Relaxed point defects in La2MgTiO6 (P21/c)

Each is one defect in a periodic cell, named by the atoms that it adds and removes. Nearby atoms may have rearranged, and its site needn't be the most stable one. Unless it was free, the lattice is the bulk crystal's, which may come from another functional.

One O vacancy (La16Mg8O47Ti8), relaxed in r2SCANh:
79
Lattice="-11.0922 0 0.0024 -5.536 5.5738 -7.8469 -5.536 -5.5738 -7.8469" pbc="T T T"
La -19.366 -0.194 -13.735
La -13.8 -0.198 -13.718
O -16.182 0.101 -13.672
O -10.648 0.118 -13.679
O -17.767 -1.57 -12.107
O -12.234 -1.552 -12.117
O -18.171 1.142 -12.091
O -12.607 1.198 -12.094
Ti -16.628 -0.007 -11.776
Ti -11.074 0.018 -11.778
Mg -8.316 2.777 -11.774
O -9.541 -1.14 -11.452
O -15.087 -1.159 -11.446
O -15.49 1.552 -11.435
O -9.937 1.56 -11.434
O -17.066 -0.108 -9.869
O -11.529 -0.09 -9.87
O -13.419 -2.914 -9.759
O -7.881 -2.894 -9.754
La -16.594 -2.599 -9.811
La -11.046 -2.567 -9.803
La -13.905 0.199 -9.811
La -8.345 0.193 -9.819
O -13.444 2.695 -9.753
La -16.597 2.973 -9.796
La -11.051 2.953 -9.783
O -7.881 2.685 -9.749
O -15.415 -3.94 -8.166
O -9.871 -3.936 -8.173
O -14.993 -1.235 -8.188
O -9.459 -1.226 -8.19
O -15.404 1.622 -8.152
O -15.007 4.346 -8.185
O -9.448 4.344 -8.173
O -9.844 1.618 -8.145
Ti -13.859 -2.813 -7.866
Mg -11.096 -0.005 -7.85
Ti -8.315 -2.788 -7.847
Mg -5.542 -0.017 -7.848
Ti -13.871 2.79 -7.843
Ti -8.312 2.789 -7.844
Mg -11.086 5.565 -7.845
O -12.72 -4.362 -7.517
O -7.191 -4.36 -7.52
O -12.317 -1.65 -7.538
O -6.772 -1.646 -7.537
O -12.726 1.222 -7.522
O -7.149 1.234 -7.522
O -12.32 3.929 -7.516
O -6.769 3.934 -7.513
O -14.296 -2.705 -5.952
La -11.131 -2.985 -5.893
La -5.567 -2.972 -5.91
O -8.743 -2.671 -5.942
La -13.826 -0.216 -5.901
La -8.307 -0.157 -5.917
La -11.135 2.582 -5.887
La -5.597 2.573 -5.884
O -14.315 2.891 -5.944
O -8.752 2.874 -5.94
O -5.141 0.011 -5.817
O -10.693 0.092 -5.831
O -12.261 -1.567 -4.268
O -12.666 1.137 -4.243
O -7.104 1.121 -4.249
Mg -8.343 -2.786 -3.925
Ti -11.114 -0.012 -3.929
Ti -5.525 0.009 -3.904
Mg -8.323 2.777 -3.923
Mg -2.775 2.791 -3.93
O -9.595 -1.177 -3.602
O -4.054 -1.189 -3.61
O -9.97 1.549 -3.603
O -4.419 1.593 -3.602
O -11.557 -0.112 -2.018
O -5.977 -0.145 -2.026
La -8.348 0.155 -2.009
La -2.82 0.196 -1.964
Mg -0.009 -0.002 -0.005
